Relaxed structures: P4/nmm PbBrF(001) on F-43m BeTe(110)

4 cells of PbBrF(001) on 3 of BeTe(110), with [110] along [001]; the film is strained by +1.4% and −4.4% in the plane and +3.0% along its normal. The learned potential PET-MAD placed the film on the substrate, for up to three pairs of terminations. DFT then relaxed up to 6 Å on each side of the interface, with the rest of the substrate held and the rest of the film rigid, and the same atoms of each slab alone.

The interface (30 Be, 24 Br, 24 F, 24 Pb and 30 Te atoms), relaxed in r2SCAN+rVV10:
132
Lattice="0 5.6448 0 -11.9745 0 0 0 0 56" pbc="T T F"
Te -11.969 1.301 6.561
Te -7.978 1.301 6.561
Te -3.986 1.301 6.561
Be -9.974 2.413 7.202
Be -5.982 2.413 7.202
Be -1.991 2.413 7.202
Be -11.972 0.013 8.643
Be -7.981 0.013 8.643
Be -3.989 0.013 8.643
Te -9.976 4.237 8.725
Te -5.985 4.237 8.725
Te -1.993 4.237 8.725
Te -11.973 1.399 10.69
Te -7.981 1.399 10.69
Te -3.99 1.399 10.69
Be -9.977 2.812 10.716
Be -5.985 2.812 10.716
Be -1.994 2.812 10.716
Be -7.983 0 12.686
Be -3.992 0 12.686
Be 0 0 12.686
Te -9.979 4.234 12.686
Te -5.987 4.234 12.686
Te -1.996 4.234 12.686
Te -7.983 1.411 14.682
Te -3.992 1.411 14.682
Te 0 1.411 14.682
Be -9.979 2.822 14.682
Be -5.987 2.822 14.682
Be -1.996 2.822 14.682
Be -7.983 0 16.678
Be -3.992 0 16.678
Be 0 0 16.678
Te -9.979 4.234 16.678
Te -5.987 4.234 16.678
Te -1.996 4.234 16.678
Te -7.983 1.411 18.673
Te -3.992 1.411 18.673
Te 0 1.411 18.673
Be -9.979 2.822 18.673
Be -5.987 2.822 18.673
Be -1.996 2.822 18.673
Be -11.971 5.638 20.65
Be -3.997 5.638 20.649
Te -9.977 4.22 20.682
Te -5.994 4.222 20.68
Te -1.996 4.227 20.667
Be -7.986 5.641 20.654
Te -11.973 1.421 22.648
Te -3.997 1.427 22.642
Te -7.985 1.408 22.665
Be -9.977 2.829 22.726
Be -5.993 2.833 22.721
Be -1.998 2.833 22.692
Be -7.986 5.239 24.204
Be -11.971 5.26 24.18
Be -4.001 5.27 24.174
Te -9.989 4.119 24.819
Te -5.977 4.124 24.809
Te -2.004 4.143 24.754
Br -10.762 0.547 28.225
Br -4.727 0.537 28.2
Br -7.767 3.34 28.271
Br -1.746 3.323 28.369
Pb -4.77 3.348 29.546
Pb -7.759 0.528 29.572
Pb -1.766 0.525 29.599
Pb -10.743 3.349 29.552
F -9.245 1.934 31.031
F -6.253 1.936 31.023
F -3.28 1.931 31.04
F -9.243 4.77 31.033
F -6.253 4.764 31.025
F -3.284 4.759 31.043
F -0.253 1.931 31.052
F -0.253 4.763 31.054
Pb -10.745 0.526 32.519
Pb -4.761 0.525 32.514
Pb -1.765 3.348 32.503
Pb -7.752 3.35 32.504
Br -7.752 0.526 33.762
Br -1.764 0.526 33.762
Br -10.745 3.349 33.762
Br -4.758 3.349 33.762
Br -10.746 0.527 36.081
Br -4.759 0.527 36.081
Br -7.753 3.349 36.081
Br -1.765 3.349 36.081
Pb -7.753 0.526 37.328
Pb -1.766 0.526 37.328
Pb -10.747 3.349 37.328
Pb -4.76 3.349 37.328
F -9.25 1.937 38.81
F -6.254 1.937 38.806
F -3.263 1.937 38.81
F -0.267 1.937 38.806
F -9.248 4.76 38.806
F -6.256 4.76 38.81
F -3.26 4.76 38.806
F -0.269 4.76 38.81
Pb -10.743 0.53 40.287
Pb -4.756 0.53 40.287
Pb -7.75 3.352 40.287
Pb -1.763 3.352 40.287
Br -7.752 0.526 41.535
Br -1.764 0.526 41.535
Br -10.745 3.349 41.535
Br -4.758 3.349 41.535
Br -10.746 0.527 43.854
Br -4.759 0.527 43.854
Br -7.753 3.349 43.854
Br -1.765 3.349 43.854
Pb -7.753 0.527 45.113
Pb -1.766 0.527 45.113
Pb -10.747 3.349 45.113
Pb -4.759 3.349 45.113
F -9.247 1.939 46.594
F -6.254 1.939 46.601
F -3.26 1.939 46.594
F -0.266 1.939 46.601
F -9.247 4.761 46.601
F -6.254 4.762 46.594
F -3.26 4.761 46.601
F -0.266 4.762 46.594
Pb -10.752 0.532 48.088
Pb -4.765 0.532 48.088
Pb -7.758 3.355 48.088
Pb -1.771 3.355 48.088
Br -7.745 0.526 49.419
Br -1.758 0.526 49.419
Br -10.739 3.349 49.419
Br -4.751 3.349 49.419

The strained slab of P4/nmm PbBrF(001) alone (24 Br, 24 F and 24 Pb atoms), relaxed in r2SCAN+rVV10:
72
Lattice="0 5.6448 0 -11.9745 0 0 0 0 34.56" pbc="T T F"
Br -10.743 0.53 6.708
Br -4.754 0.529 6.707
Br -7.747 3.352 6.708
Br -1.76 3.352 6.707
Pb -7.755 0.53 8.025
Pb -1.768 0.53 8.027
Pb -10.747 3.353 8.026
Pb -4.761 3.353 8.026
F -9.248 1.94 9.498
F -6.256 1.941 9.495
F -3.261 1.94 9.499
F -0.268 1.941 9.496
F -9.249 4.763 9.497
F -6.255 4.763 9.497
F -3.261 4.763 9.497
F -0.267 4.763 9.498
Pb -10.745 0.529 10.972
Pb -4.76 0.529 10.972
Pb -7.752 3.351 10.972
Pb -1.765 3.351 10.972
Br -7.753 0.528 12.234
Br -1.766 0.528 12.234
Br -10.746 3.35 12.234
Br -4.759 3.35 12.234
Br -10.747 0.528 14.553
Br -4.76 0.528 14.553
Br -7.754 3.351 14.553
Br -1.766 3.351 14.553
Pb -7.754 0.528 15.8
Pb -1.767 0.528 15.8
Pb -10.748 3.35 15.8
Pb -4.761 3.35 15.8
F -9.251 1.939 17.282
F -6.255 1.939 17.278
F -3.264 1.939 17.282
F -0.268 1.939 17.278
F -9.249 4.761 17.278
F -6.257 4.761 17.282
F -3.261 4.761 17.278
F -0.27 4.761 17.282
Pb -10.745 0.532 18.759
Pb -4.757 0.532 18.759
Pb -7.751 3.354 18.759
Pb -1.764 3.354 18.759
Br -7.753 0.528 20.007
Br -1.766 0.528 20.007
Br -10.746 3.35 20.007
Br -4.759 3.35 20.007
Br -10.747 0.528 22.326
Br -4.76 0.528 22.326
Br -7.754 3.351 22.326
Br -1.766 3.351 22.326
Pb -7.754 0.529 23.585
Pb -1.767 0.529 23.585
Pb -10.748 3.351 23.585
Pb -4.76 3.351 23.585
F -9.248 1.941 25.067
F -6.255 1.94 25.073
F -3.261 1.941 25.067
F -0.267 1.94 25.073
F -9.248 4.763 25.073
F -6.255 4.763 25.067
F -3.261 4.763 25.073
F -0.267 4.763 25.067
Pb -10.753 0.534 26.56
Pb -4.766 0.534 26.56
Pb -7.759 3.356 26.56
Pb -1.772 3.356 26.56
Br -7.746 0.528 27.891
Br -1.759 0.528 27.891
Br -10.74 3.35 27.891
Br -4.753 3.35 27.891
